Relaxed point defects in Ca3In2P4 (Pnnm)

Each is one defect in a periodic cell, named by the atoms that it adds and removes. Nearby atoms may have rearranged, and its site needn't be the most stable one. Unless it was free, the lattice is the bulk crystal's, which may come from another functional.

P in place of one In atom (Ca24In15P33, charge +1, atomic moments summing to 0.5 μB), loosely relaxed in r2SCAN:
72
Lattice="-6.5208 0 8.3769 -6.5208 0 -8.3769 0 -15.8041 0" pbc="T T T"
Ca -6.536 -15.786 -8.354
Ca -5.001 -10.995 -6.284
Ca -8.025 -4.816 -6.285
P -4.795 -13.281 -4.441
Ca -6.537 -15.787 -4.215
Ca -8.43 -12.7 -4.211
In -7.412 -9.297 -4.201
P -4.868 -9.001 -4.19
P -8.163 -6.817 -4.195
In -5.625 -6.505 -4.191
Ca -4.744 -3.076 -4.193
P -8.048 -2.686 -4.211
P -8.116 -14.694 -2.124
In -10.656 -14.429 -2.053
In -4.135 -14.429 -2.139
Ca -5.049 -10.969 -2.092
P -8.217 -10.623 -2.106
P -1.696 -10.622 -2.086
Ca -9.778 -7.897 -2.098
Ca -3.257 -7.897 -2.094
P -11.321 -5.188 -2.092
P -4.8 -5.187 -2.101
Ca -8.016 -4.82 -2.11
In -8.887 -1.384 -2.124
In -2.365 -1.384 -2.068
P -4.912 -1.084 -2.1
Ca -6.551 -15.802 -0.023
P -5.021 -13.1 -0.028
Ca -8.253 -12.686 -0.016
Ca -1.91 -12.7 0.019
In -7.413 -9.285 -0.006
In -0.892 -9.296 0.009
P -11.389 -9 -0.002
P -4.871 -8.991 -0.009
P -8.165 -6.81 -0.009
P -1.642 -6.817 0.002
In -12.146 -6.504 -0.001
In -5.625 -6.504 -0.009
Ca -11.265 -3.076 0.001
Ca -4.77 -3.091 -0.007
P -8.063 -2.708 -0.022
P -1.528 -2.685 0.02
P -11.315 -13.281 0.249
P -8.32 -14.699 2.093
P -1.66 -14.697 2.092
P -10.564 -14.522 2.093
In -4.2 -14.422 2.092
Ca -5.065 -10.966 2.092
P -8.219 -10.603 2.093
P -1.723 -10.611 2.092
Ca -9.773 -7.899 2.092
Ca -3.264 -7.902 2.092
P -11.318 -5.185 2.093
P -4.808 -5.191 2.092
Ca -7.999 -4.833 2.092
In -8.833 -1.463 2.092
In -2.41 -1.381 2.093
P -4.964 -1.087 2.092
P -11.331 -0.921 2.093
P -5.021 -13.101 4.212
Ca -8.253 -12.686 4.202
In -7.413 -9.284 4.19
P -4.871 -8.991 4.193
P -8.165 -6.809 4.194
In -5.624 -6.504 4.193
Ca -4.77 -3.091 4.191
P -8.063 -2.707 4.206
Ca -6.551 0.001 4.208
P -8.116 -14.694 6.309
Ca -5.049 -10.969 6.277
Ca -8.016 -4.819 6.295
P -4.912 -1.084 6.285

Ca in place of one P atom (Ca25In16P31, charge +1), relaxed in r2SCAN:
72
Lattice="-6.5208 0 8.3769 -6.5208 0 -8.3769 0 -15.8041 0" pbc="T T T"
P -8.069 -14.731 -6.283
Ca -5.162 -11.031 -6.284
Ca -7.909 -4.794 -6.284
Ca -4.576 -3.069 -4.273
Ca -8.186 -12.745 -4.157
In -7.411 -9.255 -4.235
P -4.864 -9.039 -4.187
P -8.144 -6.795 -4.197
In -5.595 -6.52 -4.179
P -8.021 -2.69 -4.196
Ca -6.466 -0.035 -4.227
P -5.168 -13.081 -4.086
In -10.762 -14.465 -2.125
In -4.24 -14.465 -2.065
P -8.237 -10.54 -2.146
Ca -9.767 -7.91 -2.094
Ca -3.247 -7.909 -2.097
P -11.29 -5.213 -2.086
P -4.769 -5.213 -2.105
Ca -7.948 -4.818 -2.098
In -8.868 -1.422 -2.092
In -2.347 -1.423 -2.098
P -11.409 -1.162 -2.068
P -4.887 -1.162 -2.122
P -8.199 -14.687 -1.981
Ca -5.228 -10.979 -2.024
P -1.718 -10.54 -2.045
Ca -8.905 -12.426 -0.261
P -11.691 -13.081 -0.105
Ca -6.489 -0.221 -0.106
Ca -1.669 -12.746 -0.032
In -7.387 -9.299 0.035
In -0.891 -9.256 0.045
P -11.386 -9.038 -0.004
P -4.854 -8.99 0.01
P -8.161 -6.845 0.016
P -1.623 -6.794 0.006
In -12.116 -6.519 -0.012
In -5.627 -6.508 -0.013
Ca -4.684 -3.159 -0.002
P -8.052 -2.765 -0.022
P -1.5 -2.69 0.006
Ca -12.987 -0.035 0.037
P -5.082 -13.205 0.085
Ca -11.096 -3.069 0.083
In -4.019 -14.509 2.094
In -10.354 -14.253 2.092
Ca -7.084 -13.613 2.091
Ca -4.783 -10.937 2.094
P -8.138 -10.779 2.093
P -1.714 -10.634 2.093
Ca -9.805 -7.909 2.093
Ca -3.269 -7.807 2.093
P -11.29 -5.231 2.094
P -4.798 -5.217 2.093
Ca -7.996 -4.8 2.093
In -2.357 -1.437 2.093
In -8.591 -1.13 2.092
P -4.908 -1.139 2.094
P -11.202 -0.945 2.094
P -5.084 -13.206 4.102
In -7.388 -9.299 4.151
P -4.854 -8.99 4.176
P -8.161 -6.845 4.17
In -5.628 -6.507 4.199
Ca -4.685 -3.158 4.188
P -8.053 -2.764 4.207
Ca -6.489 -0.22 4.292
Ca -8.901 -12.429 4.447
P -8.199 -14.689 6.17
Ca -5.231 -10.978 6.211
Ca -7.948 -4.817 6.283

Ca in place of one P atom (Ca25In16P31, charge +3), loosely relaxed in r2SCAN:
72
Lattice="-6.5208 0 8.3769 -6.5208 0 -8.3769 0 -15.8041 0" pbc="T T T"
P -8.089 -14.737 -6.282
Ca -5.13 -11.014 -6.285
Ca -7.933 -4.805 -6.285
P -4.924 -1.106 -6.285
In -7.407 -9.241 -4.257
P -5.03 -13.179 -4.192
Ca -8.194 -12.731 -4.196
P -4.861 -9.04 -4.191
P -8.16 -6.793 -4.199
In -5.612 -6.527 -4.177
Ca -4.688 -3.135 -4.227
P -8.104 -2.697 -4.196
Ca -6.547 -0.067 -4.188
P -1.68 -14.703 -2.157
P -8.217 -10.542 -2.18
In -10.762 -14.493 -2.132
In -4.235 -14.497 -2.064
Ca -5.176 -10.966 -2.053
Ca -9.776 -7.917 -2.104
Ca -3.256 -7.914 -2.09
P -11.324 -5.211 -2.095
P -4.803 -5.211 -2.098
Ca -7.996 -4.84 -2.089
In -8.927 -1.419 -2.109
In -2.404 -1.423 -2.083
P -4.934 -1.17 -2.121
P -8.204 -14.695 -2.029
P -1.705 -10.545 -2.018
Ca -8.792 -12.438 -0.346
Ca -6.531 -0.21 -0.137
P -11.562 -13.179 -0.002
Ca -1.699 -12.735 0.004
In -7.39 -9.321 0.019
P -11.383 -9.042 -0.004
P -4.867 -8.995 0.006
P -8.176 -6.868 0.011
P -1.64 -6.795 0.006
In -12.133 -6.528 -0.016
In -5.643 -6.519 -0.014
Ca -4.703 -3.165 0.007
Ca -11.21 -3.134 0.033
P -8.105 -2.673 0.015
P -1.582 -2.698 0.005
Ca -0.028 -0.066 -0.003
P -5.073 -13.187 0.05
In -0.889 -9.244 0.06
In -10.53 -14.488 2.089
In -4.028 -14.503 2.094
Ca -6.968 -13.497 2.077
P -8.124 -10.85 2.09
Ca -4.747 -10.908 2.092
P -1.704 -10.639 2.091
Ca -9.826 -7.897 2.091
Ca -3.288 -7.792 2.092
P -11.31 -5.238 2.092
P -4.842 -5.212 2.092
Ca -8.003 -4.836 2.092
In -2.416 -1.424 2.093
In -8.904 -1.283 2.091
P -5.011 -1.097 2.091
P -5.095 -13.191 4.13
In -7.395 -9.319 4.163
P -4.871 -8.996 4.178
P -8.176 -6.866 4.172
In -5.643 -6.519 4.198
Ca -4.703 -3.164 4.176
P -8.106 -2.672 4.167
Ca -6.535 -0.204 4.316
Ca -8.766 -12.455 4.526
Ca -5.191 -10.967 6.235
Ca -7.996 -4.839 6.273
P -4.936 -1.167 6.303

Ca in place of one P atom (Ca25In16P31, charge -1), relaxed in r2SCAN:
72
Lattice="-6.5208 0 8.3769 -6.5208 0 -8.3769 0 -15.8041 0" pbc="T T T"
P -8.004 -10.719 -6.343
Ca -7.863 -4.823 -6.31
P -4.911 -1.091 -6.271
Ca -4.654 -11.016 -5.834
Ca -6.504 -15.768 -4.215
Ca -8.255 -12.759 -4.228
In -7.355 -9.283 -4.238
P -8.151 -6.837 -4.186
In -5.593 -6.427 -4.15
Ca -4.725 -3.044 -4.153
P -8.051 -2.669 -4.218
P -4.961 -13.15 -4.069
P -4.812 -8.889 -4.1
P -8.179 -10.618 -2.153
P -11.301 -5.067 -2.17
P -8.162 -14.723 -2.119
Ca -5.23 -10.986 -2.108
Ca -8.097 -4.794 -2.123
In -8.92 -1.359 -2.122
In -2.367 -1.355 -2.078
P -4.908 -1.069 -2.072
In -4.198 -14.42 -2.049
Ca -9.851 -7.928 -1.989
Ca -3.164 -7.912 -2.004
P -4.746 -5.194 -2.046
P -1.597 -14.608 -1.945
In -10.766 -14.283 -1.905
P -5.238 -13.124 -0.001
Ca -8.381 -12.753 0
Ca -12.646 -12.505 0.002
Ca -2.575 -12.486 -0.002
P -11.082 -9.956 0.001
In -7.441 -9.29 -0.001
In -0.511 -9.294 -0.001
P -4.871 -9.044 0
P -1.431 -6.884 -0.001
P -8.158 -6.801 -0.001
In -11.832 -6.571 -0.001
In -5.628 -6.51 -0.002
Ca -11.192 -3.085 0
Ca -4.744 -3.093 0
P -8.082 -2.703 -0.001
P -1.579 -2.703 0
Ca -0.015 -0.188 0
Ca -6.605 -0.038 0
P -1.597 -14.608 1.945
In -10.767 -14.284 1.905
In -4.198 -14.42 2.048
Ca -9.85 -7.927 1.989
Ca -3.166 -7.908 2.003
P -4.747 -5.194 2.044
P -8.162 -14.723 2.119
Ca -5.227 -10.987 2.107
Ca -8.095 -4.794 2.121
In -8.92 -1.359 2.122
In -2.367 -1.355 2.078
P -4.908 -1.069 2.072
P -8.177 -10.618 2.151
P -11.3 -5.068 2.169
P -4.96 -13.151 4.069
P -4.813 -8.888 4.098
In -5.593 -6.426 4.15
Ca -6.503 -15.767 4.215
Ca -8.254 -12.76 4.228
In -7.356 -9.282 4.234
P -8.15 -6.835 4.185
Ca -4.725 -3.044 4.152
P -8.05 -2.669 4.217
Ca -4.659 -11.015 5.834
P -8.004 -10.717 6.341
Ca -7.866 -4.823 6.309
P -4.911 -1.091 6.271

Ca in place of one P atom (Ca25In16P31, charge -3), loosely relaxed in r2SCAN:
72
Lattice="-6.5208 0 8.3769 -6.5208 0 -8.3769 0 -15.8041 0" pbc="T T T"
P -7.828 -14.823 -6.248
Ca -5.137 -11.007 -6.235
Ca -7.851 -4.775 -6.229
Ca -4.504 -3.07 -4.28
In -7.384 -9.242 -4.209
P -4.854 -8.988 -4.166
P -8.154 -6.776 -4.168
In -5.59 -6.503 -4.176
Ca -8.004 -12.874 -4.066
P -7.977 -2.678 -4.134
Ca -6.334 -0.071 -4.127
P -5.077 -13.106 -4.027
In -10.7 -14.041 -2.89
P -8.117 -10.528 -2.15
P -1.669 -14.798 -2.103
Ca -9.801 -7.99 -2.102
Ca -3.276 -7.897 -2.058
P -11.331 -5.229 -2.093
P -4.771 -5.225 -2.081
Ca -7.956 -4.766 -2.092
In -2.212 -1.48 -2.074
P -4.745 -1.289 -2.074
In -8.834 -1.186 -2.052
Ca -5.089 -11.026 -1.966
P -1.912 -10.537 -2.023
In -4.244 -14.518 -1.935
P -7.706 -14.678 -1.722
Ca -9.307 -12.476 -0.57
Ca -12.829 -15.679 -0.058
In -7.405 -9.317 0.026
P -11.473 -9.053 -0.039
P -8.191 -6.823 -0.018
P -1.653 -6.789 0.049
In -12.143 -6.539 -0.011
In -5.655 -6.52 0.015
Ca -11.154 -2.969 -0.018
P -8.17 -2.793 -0.038
P -1.37 -2.769 0.028
Ca -6.339 -0.505 -0.01
P -11.917 -12.944 0.108
Ca -1.771 -12.842 0.112
In -0.971 -9.305 0.051
P -4.872 -8.989 0.072
Ca -4.391 -3.242 0.059
P -4.702 -13.185 0.215
Ca -7.187 -13.516 1.514
In -10.428 -14.182 2.025
P -8.416 -10.688 1.957
Ca -9.812 -7.955 2.043
P -4.827 -5.252 2.13
P -11.304 -5.217 2.079
Ca -8.013 -4.795 2.077
In -2.216 -1.392 2.108
P -4.764 -1.243 2.115
In -8.616 -1.11 2.057
P -11.19 -0.961 2.09
Ca -4.756 -11.029 2.156
P -1.758 -10.6 2.173
Ca -3.29 -7.84 2.152
In -3.907 -14.495 2.544
P -6.13 -12.858 3.925
In -7.494 -9.429 4.098
Ca -6.539 -0.052 4.145
P -4.949 -9.035 4.207
P -8.202 -6.882 4.161
In -5.681 -6.558 4.213
Ca -4.689 -3.093 4.235
P -7.989 -2.806 4.196
Ca -8.789 -12.631 4.44
Ca -5.537 -11.178 6.174
P -4.803 -0.893 6.156
Ca -7.916 -4.852 6.268

Ca in place of one P atom (Ca25In16P31, charge +2, atomic moments summing to 0.5 μB), relaxed in r2SCAN:
72
Lattice="-6.5208 0 8.3769 -6.5208 0 -8.3769 0 -15.8041 0" pbc="T T T"
Ca -6.512 -0.048 -8.357
P -8.092 -14.742 -6.282
Ca -5.167 -11.029 -6.285
Ca -7.933 -4.807 -6.285
Ca -8.203 -12.746 -4.176
In -7.422 -9.254 -4.247
P -4.876 -9.043 -4.191
P -8.163 -6.799 -4.199
In -5.614 -6.527 -4.18
Ca -4.649 -3.105 -4.249
P -8.07 -2.698 -4.196
Ca -6.51 -0.05 -4.21
P -5.113 -13.133 -4.139
P -8.24 -10.548 -2.164
In -10.773 -14.482 -2.13
In -4.247 -14.485 -2.064
Ca -9.785 -7.922 -2.101
Ca -3.265 -7.918 -2.094
P -11.316 -5.22 -2.091
P -4.794 -5.218 -2.102
Ca -7.985 -4.837 -2.095
In -8.911 -1.423 -2.105
In -2.387 -1.427 -2.088
P -4.922 -1.17 -2.119
P -8.211 -14.696 -2.002
Ca -5.215 -10.98 -2.043
P -1.726 -10.55 -2.033
Ca -8.87 -12.437 -0.3
P -11.645 -13.132 -0.056
Ca -6.525 -0.225 -0.118
Ca -1.699 -12.749 -0.013
In -7.4 -9.315 0.023
P -11.398 -9.047 -0.004
P -4.873 -8.999 0.006
P -8.18 -6.863 0.011
P -1.64 -6.801 0.005
In -12.134 -6.529 -0.013
In -5.646 -6.52 -0.015
Ca -4.701 -3.17 0.001
P -8.088 -2.73 -0.01
P -1.548 -2.7 0.005
P -5.079 -13.2 0.067
In -0.904 -9.258 0.052
Ca -11.172 -3.105 0.055
In -4.039 -14.515 2.095
In -10.411 -14.362 2.089
Ca -7.038 -13.548 2.078
Ca -4.778 -10.927 2.092
P -8.144 -10.813 2.09
P -1.726 -10.643 2.093
Ca -9.825 -7.913 2.09
Ca -3.291 -7.806 2.092
P -11.308 -5.237 2.091
P -4.832 -5.221 2.091
Ca -8.012 -4.831 2.09
In -2.397 -1.438 2.092
In -8.755 -1.242 2.091
P -4.971 -1.131 2.091
P -11.316 -1.018 2.092
P -5.099 -13.203 4.114
In -7.403 -9.316 4.158
P -4.875 -9 4.177
P -8.181 -6.863 4.171
In -5.646 -6.52 4.199
Ca -4.704 -3.169 4.183
P -8.087 -2.731 4.191
Ca -6.529 -0.22 4.299
Ca -8.848 -12.452 4.481
P -8.209 -14.703 6.193
Ca -5.228 -10.98 6.223
Ca -7.985 -4.836 6.277
P -4.924 -1.167 6.302

Ca in place of one P atom (Ca25In16P31, charge -2, atomic moments summing to 0.4 μB), loosely relaxed in r2SCAN:
72
Lattice="-6.5208 0 8.3769 -6.5208 0 -8.3769 0 -15.8041 0" pbc="T T T"
P -8.011 -10.71 -6.342
Ca -7.866 -4.814 -6.309
P -4.902 -1.11 -6.264
Ca -4.652 -11.035 -5.857
Ca -6.494 -15.764 -4.222
Ca -8.266 -12.762 -4.219
In -7.349 -9.284 -4.239
P -8.15 -6.838 -4.184
In -5.592 -6.433 -4.15
P -8.044 -2.679 -4.215
P -4.972 -13.153 -4.074
P -4.805 -8.898 -4.107
Ca -4.72 -3.045 -4.147
P -8.18 -10.608 -2.155
P -11.299 -5.058 -2.189
P -8.151 -14.739 -2.12
Ca -5.231 -10.987 -2.11
Ca -8.107 -4.794 -2.123
In -8.916 -1.365 -2.122
In -2.359 -1.347 -2.082
P -4.905 -1.07 -2.072
In -4.201 -14.414 -2.047
Ca -9.866 -7.935 -1.974
Ca -3.163 -7.909 -2.002
P -4.738 -5.195 -2.049
P -1.601 -14.59 -1.943
In -10.768 -14.27 -1.867
P -5.237 -13.105 0
Ca -8.375 -12.766 0
Ca -12.628 -12.554 0.002
Ca -2.563 -12.488 -0.001
P -11.118 -9.953 0
In -7.452 -9.291 0
In -0.519 -9.279 0
P -4.886 -9.037 -0.001
P -1.448 -6.851 0
P -8.171 -6.79 -0.001
In -11.831 -6.555 -0.001
In -5.635 -6.502 -0.001
Ca -11.203 -3.086 0
Ca -4.73 -3.092 0
P -8.078 -2.711 -0.001
P -1.57 -2.701 0
Ca -0.005 -0.189 0
Ca -6.601 -0.042 0
P -1.601 -14.591 1.943
In -10.768 -14.271 1.866
In -4.201 -14.414 2.046
Ca -9.866 -7.934 1.974
Ca -3.164 -7.907 2.001
P -4.74 -5.196 2.048
P -8.151 -14.739 2.12
Ca -5.23 -10.987 2.109
Ca -8.105 -4.794 2.122
In -8.915 -1.365 2.122
In -2.359 -1.347 2.082
P -4.905 -1.069 2.072
P -8.179 -10.609 2.154
P -11.298 -5.059 2.188
P -4.972 -13.152 4.073
P -4.805 -8.897 4.106
In -5.592 -6.432 4.15
Ca -4.72 -3.045 4.146
Ca -6.493 -15.764 4.222
Ca -8.264 -12.762 4.219
In -7.349 -9.284 4.237
P -8.15 -6.838 4.183
P -8.044 -2.679 4.215
Ca -4.654 -11.035 5.857
P -8.011 -10.709 6.341
Ca -7.868 -4.814 6.308
P -4.902 -1.11 6.264

Ca in place of one In atom (Ca25In15P32, charge -1), loosely relaxed in r2SCAN:
72
Lattice="-6.5208 0 8.3769 -6.5208 0 -8.3769 0 -15.8041 0" pbc="T T T"
P -8.09 -14.734 -6.283
Ca -5.034 -10.983 -6.284
Ca -7.991 -4.814 -6.285
P -4.986 -1.275 -6.284
Ca -8.195 -12.728 -4.17
In -7.413 -9.3 -4.182
P -4.875 -8.99 -4.177
P -8.171 -6.809 -4.187
In -5.631 -6.522 -4.183
Ca -4.743 -3.133 -4.198
P -8.079 -2.729 -4.174
Ca -6.548 -0.068 -4.158
P -5.035 -12.97 -4.067
P -8.145 -14.73 -2.087
In -10.696 -14.374 -2.09
In -4.171 -14.371 -2.107
P -8.256 -10.589 -2.087
P -1.731 -10.59 -2.106
Ca -9.783 -7.903 -2.1
Ca -3.262 -7.905 -2.093
P -11.33 -5.201 -2.104
P -4.808 -5.202 -2.088
Ca -8.012 -4.806 -2.087
In -8.9 -1.4 -2.068
In -2.377 -1.4 -2.122
P -4.903 -1.086 -2.092
Ca -5.032 -10.981 -2.047
P -11.544 -12.972 -0.123
P -4.942 -13.087 0.023
Ca -8.296 -12.718 0.001
Ca -1.686 -12.728 -0.02
In -7.416 -9.288 0.005
In -0.892 -9.301 -0.01
P -11.396 -8.989 -0.014
P -4.875 -8.968 0.018
P -8.173 -6.806 0.001
P -1.65 -6.81 -0.006
In -12.151 -6.521 -0.009
In -5.633 -6.497 0.01
Ca -11.268 -3.133 0.007
Ca -4.744 -3.081 -0.004
P -8.067 -2.707 0.016
P -1.555 -2.73 -0.019
Ca -0.024 -0.065 -0.031
Ca -6.502 -0.001 0.02
P -8.04 -14.721 2.092
Ca -10.765 -14.437 2.098
In -4.128 -14.407 2.094
Ca -5.002 -10.999 2.091
P -8.236 -10.6 2.093
P -1.711 -10.607 2.093
Ca -9.795 -7.9 2.092
Ca -3.25 -7.894 2.092
P -11.321 -5.243 2.093
P -4.799 -5.181 2.092
Ca -8.033 -4.793 2.091
In -2.342 -1.412 2.091
In -8.958 -1.337 2.09
P -4.862 -1.1 2.092
P -4.952 -13.087 4.162
Ca -8.265 -12.72 4.183
In -7.415 -9.288 4.18
P -4.874 -8.968 4.166
P -8.172 -6.806 4.182
In -5.632 -6.497 4.173
Ca -4.742 -3.083 4.188
P -8.069 -2.706 4.167
Ca -6.505 -0.009 4.164
Ca -5.03 -10.98 6.234
P -8.142 -14.73 6.271
Ca -8.011 -4.807 6.271
P -4.905 -1.088 6.276

In in place of one P atom (Ca24In17P31, charge -2), loosely relaxed in r2SCAN:
72
Lattice="-6.5208 0 8.3769 -6.5208 0 -8.3769 0 -15.8041 0" pbc="T T T"
Ca -7.98 -4.818 -6.309
P -4.89 -1.143 -6.267
Ca -4.979 -10.954 -6.162
Ca -8.308 -12.752 -4.192
In -7.42 -9.281 -4.188
P -4.876 -8.938 -4.161
P -8.174 -6.792 -4.191
In -5.633 -6.475 -4.178
Ca -4.733 -3.093 -4.186
P -8.052 -2.736 -4.196
Ca -6.486 0 -4.214
P -4.95 -13.111 -4.129
P -8.075 -14.758 -2.124
P -1.637 -14.749 -2.094
In -4.174 -14.421 -2.083
Ca -5.038 -10.997 -2.099
P -8.237 -10.596 -2.117
P -1.769 -10.581 -2.119
Ca -9.792 -7.891 -2.092
Ca -3.241 -7.91 -2.074
P -11.325 -5.185 -2.092
P -4.8 -5.19 -2.078
Ca -8.032 -4.799 -2.092
In -8.888 -1.388 -2.109
In -2.373 -1.409 -2.106
P -4.909 -1.113 -2.088
In -10.666 -14.362 -2.048
P -4.99 -13.097 0
In -11.717 -12.884 -0.001
Ca -8.327 -12.753 -0.001
Ca -1.859 -12.732 0
In -0.844 -9.374 0.002
In -7.439 -9.314 0
P -11.36 -9.051 0
P -4.893 -8.993 -0.001
P -8.175 -6.814 -0.001
P -1.611 -6.847 0
In -12.11 -6.551 -0.001
In -5.637 -6.512 -0.002
Ca -11.259 -3.083 0
Ca -4.747 -3.088 -0.001
P -8.061 -2.724 -0.001
P -1.555 -2.729 0
Ca -13.028 -0.022 0
Ca -6.524 -0.013 -0.001
In -10.666 -14.364 2.047
P -8.075 -14.759 2.123
P -1.637 -14.749 2.095
In -4.174 -14.421 2.084
Ca -5.035 -10.996 2.098
P -8.239 -10.596 2.116
P -1.775 -10.582 2.119
Ca -9.793 -7.888 2.091
Ca -3.243 -7.909 2.073
P -11.326 -5.186 2.092
P -4.802 -5.19 2.076
Ca -8.032 -4.798 2.09
In -8.887 -1.388 2.107
In -2.373 -1.409 2.105
P -4.91 -1.113 2.087
P -4.951 -13.11 4.128
Ca -8.307 -12.753 4.192
In -7.421 -9.28 4.185
P -4.877 -8.938 4.161
P -8.174 -6.79 4.19
In -5.633 -6.475 4.178
Ca -4.734 -3.092 4.186
P -8.053 -2.736 4.195
Ca -6.485 0.001 4.214
Ca -4.995 -10.954 6.163
Ca -7.98 -4.817 6.308
P -4.891 -1.143 6.267

In in place of one P atom (Ca24In17P31, charge -1, atomic moments summing to 0.4 μB), loosely relaxed in r2SCAN:
72
Lattice="-6.5208 0 8.3769 -6.5208 0 -8.3769 0 -15.8041 0" pbc="T T T"
P -8.126 -14.729 -6.305
Ca -7.982 -4.816 -6.3
P -4.888 -1.148 -6.264
Ca -5.012 -10.93 -6.144
Ca -8.303 -12.747 -4.193
In -7.438 -9.284 -4.179
P -4.891 -8.94 -4.153
P -8.18 -6.798 -4.189
In -5.64 -6.477 -4.174
Ca -4.731 -3.097 -4.18
P -8.048 -2.728 -4.198
Ca -6.486 0 -4.208
P -4.94 -13.111 -4.129
P -8.085 -14.752 -2.119
In -10.662 -14.405 -2.084
In -4.157 -14.416 -2.079
Ca -5.039 -10.991 -2.1
P -8.253 -10.612 -2.102
P -1.765 -10.585 -2.116
Ca -9.799 -7.885 -2.094
Ca -3.251 -7.901 -2.073
P -11.325 -5.196 -2.096
P -4.806 -5.189 -2.077
Ca -8.02 -4.804 -2.093
In -8.879 -1.395 -2.108
In -2.363 -1.4 -2.103
P -4.898 -1.099 -2.091
P -4.992 -13.097 0
In -11.718 -12.917 0
Ca -8.233 -12.767 -0.001
Ca -1.916 -12.699 0
In -0.864 -9.354 0.001
In -7.438 -9.309 -0.001
P -11.384 -9.016 -0.001
P -4.895 -8.995 0
P -8.179 -6.816 0
P -1.624 -6.834 -0.001
In -12.131 -6.531 -0.001
In -5.641 -6.514 0
Ca -11.231 -3.103 0
Ca -4.747 -3.089 0
P -8.051 -2.719 -0.001
P -1.546 -2.717 0
Ca -13.033 -0.09 0
Ca -6.52 -0.03 -0.001
P -8.084 -14.751 2.118
In -10.661 -14.406 2.083
In -4.157 -14.416 2.079
Ca -5.036 -10.991 2.099
P -8.254 -10.612 2.101
P -1.768 -10.586 2.116
Ca -9.8 -7.883 2.093
Ca -3.251 -7.901 2.072
P -11.325 -5.195 2.095
P -4.806 -5.189 2.076
Ca -8.019 -4.804 2.091
In -8.878 -1.395 2.107
In -2.363 -1.4 2.103
P -4.898 -1.099 2.09
P -4.941 -13.111 4.128
Ca -8.302 -12.747 4.193
In -7.439 -9.284 4.177
P -4.892 -8.941 4.152
P -8.18 -6.797 4.188
In -5.639 -6.477 4.174
Ca -4.731 -3.097 4.18
P -8.049 -2.727 4.197
Ca -6.486 0 4.207
Ca -5.02 -10.93 6.143
P -8.125 -14.729 6.304
Ca -7.982 -4.815 6.3
P -4.888 -1.148 6.263

In in place of one Ca atom (Ca23In17P32, charge +1), relaxed in r2SCAN:
72
Lattice="-6.5208 0 8.3769 -6.5208 0 -8.3769 0 -15.8041 0" pbc="T T T"
P -8.044 -14.807 -6.343
Ca -5.017 -10.967 -6.273
Ca -8.024 -4.833 -6.274
P -4.991 -0.993 -6.342
P -4.925 -13.096 -4.152
Ca -8.245 -12.702 -4.211
In -7.41 -9.296 -4.187
P -4.87 -8.981 -4.185
P -8.169 -6.818 -4.186
In -5.629 -6.503 -4.186
Ca -4.794 -3.099 -4.211
P -8.111 -2.705 -4.152
Ca -6.518 -15.801 -4.142
P -8.14 -14.708 -2.099
In -4.106 -14.426 -2.057
In -10.664 -14.35 -2.114
Ca -4.99 -10.981 -2.088
P -8.23 -10.623 -2.098
P -1.694 -10.624 -2.095
Ca -9.782 -7.903 -2.097
Ca -3.258 -7.897 -2.096
P -11.346 -5.175 -2.094
P -4.81 -5.177 -2.096
Ca -8.049 -4.821 -2.088
In -2.374 -1.451 -2.113
In -8.929 -1.375 -2.056
P -4.898 -1.092 -2.099
Ca -6.518 -15.8 -0.002
P -11.546 -13.112 -0.002
P -4.944 -13.107 -0.002
Ca -8.251 -12.696 -0.002
Ca -1.662 -12.736 -0.003
In -7.41 -9.297 -0.003
In -0.889 -9.296 -0.002
P -11.392 -8.986 -0.003
P -4.87 -8.982 -0.003
P -8.17 -6.819 -0.003
P -1.649 -6.814 -0.002
In -12.152 -6.504 -0.002
In -5.631 -6.503 -0.002
Ca -11.38 -3.063 -0.002
Ca -4.798 -3.103 -0.003
P -8.087 -2.694 -0.003
P -1.487 -2.686 -0.001
P -8.139 -14.707 2.096
In -10.663 -14.35 2.109
In -4.107 -14.426 2.052
Ca -4.992 -10.98 2.082
P -8.229 -10.623 2.092
P -1.694 -10.625 2.09
Ca -9.782 -7.903 2.091
Ca -3.258 -7.898 2.091
P -11.345 -5.174 2.089
P -4.81 -5.176 2.092
Ca -8.049 -4.821 2.082
In -2.374 -1.45 2.11
In -8.929 -1.374 2.051
P -4.898 -1.092 2.094
Ca -6.517 -15.802 4.137
P -4.925 -13.095 4.146
P -8.112 -2.704 4.147
Ca -8.243 -12.701 4.207
In -7.411 -9.296 4.181
P -4.871 -8.982 4.179
P -8.17 -6.819 4.18
In -5.63 -6.504 4.181
Ca -4.795 -3.098 4.206
P -8.044 -14.808 6.338
Ca -5.017 -10.967 6.268
Ca -8.024 -4.833 6.269
P -4.991 -0.993 6.338
In -6.518 0.002 8.375
